Relaxed surfaces of PbSr3Ga2Ta2O12 (R-3)

Miller indices refer to the conventional cell with roughly a = 11.2 Å, c = 13.7 Å. A slab's termination, or an adsorbate's site, needn't be the most stable one. Unless it was free, the lattice is the bulk crystal's, which may come from another functional.

A (10-11) slab (8 Ga, 48 O, 4 Pb, 12 Sr and 8 Ta atoms), relaxed in r2SCAN with the first 40 atoms held:
80
Lattice="7.9002 0 0 -0.0175 7.9001 0 0 0 29.3603" pbc="T T F"
O 4.022 5.898 11.649
O 5.901 0.104 11.655
O 0.081 1.95 11.675
O 1.941 4.057 11.672
Ta 3.915 3.924 11.782
Ga 7.865 3.924 11.782
Ga 3.906 7.874 11.782
Ta 7.857 7.874 11.782
O 3.809 1.949 11.915
O 5.889 3.79 11.893
O 7.749 5.898 11.889
O 1.929 7.743 11.91
O 7.764 0.101 13.756
Sr 1.944 1.943 13.76
Sr 5.891 1.941 13.754
O 0.091 3.792 13.759
O 3.777 4.03 13.756
Sr 1.928 5.891 13.758
Pb 5.881 5.894 13.757
O 4.01 7.758 13.756
O 1.941 0.071 15.6
O 4.039 1.938 15.602
O 5.881 4.023 15.621
O 0.084 5.889 15.627
Ga 3.906 3.915 15.732
Ta 7.857 3.915 15.732
Ta 3.898 7.865 15.732
Ga 7.848 7.865 15.732
O 7.729 1.941 15.837
O 1.932 3.807 15.844
O 3.774 5.892 15.862
O 5.871 7.76 15.864
O 3.803 0.072 17.708
Pb 1.932 1.936 17.708
Sr 5.885 1.939 17.706
O 4.036 3.8 17.708
O 7.722 4.038 17.705
Sr 1.921 5.889 17.711
Sr 5.869 5.887 17.704
O 0.049 7.729 17.708
O 5.902 3.923 7.671
O 7.884 5.896 7.673
O 3.929 1.942 7.778
O 3.911 5.905 7.833
O 1.947 7.887 7.779
O 5.885 7.871 7.833
O 7.874 1.962 7.922
O 1.935 3.919 7.918
Ga 3.944 3.933 7.911
Ta 7.801 3.998 7.902
Ta 3.928 7.864 7.908
Ga 7.858 7.855 7.912
Pb 1.925 1.977 9.437
Sr 5.908 1.954 9.743
Sr 1.955 5.904 9.742
O 4.097 3.881 9.802
O 7.701 4.089 9.762
Sr 5.861 5.945 9.783
O -0.002 7.689 9.803
O 3.903 7.88 9.767
O 0.17 1.904 19.521
O 5.887 0.198 19.613
O 1.953 4.163 19.55
O 4.22 5.887 19.647
Ta 3.904 3.879 19.702
Ga 7.816 3.881 19.736
Ta 7.825 7.819 19.705
Ga 3.858 7.872 19.727
O 3.68 1.937 19.822
O 5.859 3.617 19.76
O 7.598 5.871 19.826
O 1.913 7.571 19.783
Sr 1.849 1.889 21.514
Sr 6.001 1.934 21.536
Sr 1.667 5.692 21.545
O 0.156 3.662 21.641
O 7.865 0.174 21.651
O 3.744 4.067 21.664
Pb 5.427 6.043 21.669
O 3.999 7.779 21.689
